Relaxed crystal structures

BiIO4 (C2/m), relaxed in r2SCAN+rVV10:
{"group": "C2/m", "cell": {"a": 5.926, "b": 5.78, "c": 10.401, "beta": 88.05}, "sites": [["Bi", "4i", 0.2883, 0, 0.1143], ["O", "4g", 0, 0.2551, 0], ["O", "4i", 0.6699, 0, 0.195], ["I", "4i", 0.7158, 0, 0.3682], ["O", "8j", 0.9125, 0.2414, 0.3574]]}

YBiO2Br2 (P4/nmm), relaxed in r2SCAN+rVV10:
{"group": "P4/nmm", "origin": 2, "cell": {"a": 3.876, "c": 16.39}, "sites": [["Bi", "2c", 0.25, 0.25, 0.0769], ["Y", "2c", 0.25, 0.25, 0.5676], ["O", "2a", 0.75, 0.25, 0], ["O", "2b", 0.75, 0.25, 0.5], ["Br", "2c", 0.25, 0.25, 0.8271], ["Br", "2c", 0.25, 0.25, 0.3337]]}

YBiO2Br2 (P4mm), relaxed in r2SCAN+rVV10:
{"group": "P4mm", "cell": {"a": 3.877, "c": 8.124}, "sites": [["Bi", "1a", 0, 0, 0.1424], ["Y", "1b", 0.5, 0.5, 0.8503], ["O", "2c", 0.5, 0, -0.0099], ["Br", "1b", 0.5, 0.5, 0.3433], ["Br", "1a", 0, 0, 0.6603]]}

Y2BiO3Br3 (P4/nmm), relaxed in r2SCAN+rVV10:
{"group": "P4/nmm", "origin": 2, "cell": {"a": 3.861, "c": 24.62}, "sites": [["Bi", "2c", 0.25, 0.25, 0.0514], ["Y", "2c", 0.25, 0.25, 0.3802], ["Y", "2c", 0.25, 0.25, 0.7103], ["O", "2a", 0.75, 0.25, 0], ["O", "4f", 0.75, 0.25, 0.335], ["Br", "2c", 0.25, 0.25, 0.8843], ["Br", "2c", 0.25, 0.25, 0.2238], ["Br", "2c", 0.25, 0.25, 0.554]]}

Y2BiO3Br3 (C2/m), relaxed in r2SCAN+rVV10:
{"group": "C2/m", "cell": {"a": 16.348, "b": 5.47, "c": 8.213, "beta": 89.96}, "sites": [["Bi", "4i", 0.0841, 0, 0.1433], ["Y", "4i", 0.4161, 0, 0.1428], ["Y", "4i", 0.7494, 0, 0.1406], ["O", "4g", 0, 0.2496, 0], ["O", "8j", 0.1667, 0.2498, -0.0008], ["Br", "4i", 0.2579, 0, 0.3347], ["Br", "4i", 0.5822, 0, 0.3388], ["Br", "4i", 0.9084, 0, 0.3366]]}

Y2BiO3Br3 (Pmmn), relaxed in r2SCAN+rVV10:
{"group": "Pmmn", "origin": 2, "cell": {"a": 11.624, "b": 3.837, "c": 8.319}, "sites": [["Bi", "2a", 0.25, 0.25, 0.1402], ["Y", "4f", 0.5812, 0.25, 0.1411], ["O", "2b", 0.25, 0.75, -0.0034], ["O", "4f", 0.4154, 0.25, -0.0001], ["Br", "2a", 0.25, 0.25, 0.6688], ["Br", "4f", 0.5662, 0.25, 0.6659]]}

Y2BiO3Br3 (P21/m), relaxed in r2SCAN+rVV10:
{"group": "P2_1/m", "cell": {"a": 11.625, "b": 3.839, "c": 8.24, "beta": 90.1}, "sites": [["Bi", "2e", 0.0859, 0.25, 0.1469], ["Y", "2e", 0.4166, 0.25, 0.1356], ["Y", "2e", 0.7485, 0.25, 0.1436], ["O", "2e", 0.9189, 0.25, -0.0006], ["O", "2e", 0.5846, 0.25, 0.0047], ["O", "2e", 0.2463, 0.25, -0.0004], ["Br", "2e", 0.1016, 0.25, 0.6589], ["Br", "2e", 0.4175, 0.25, 0.67], ["Br", "2e", 0.7309, 0.25, 0.6636]]}
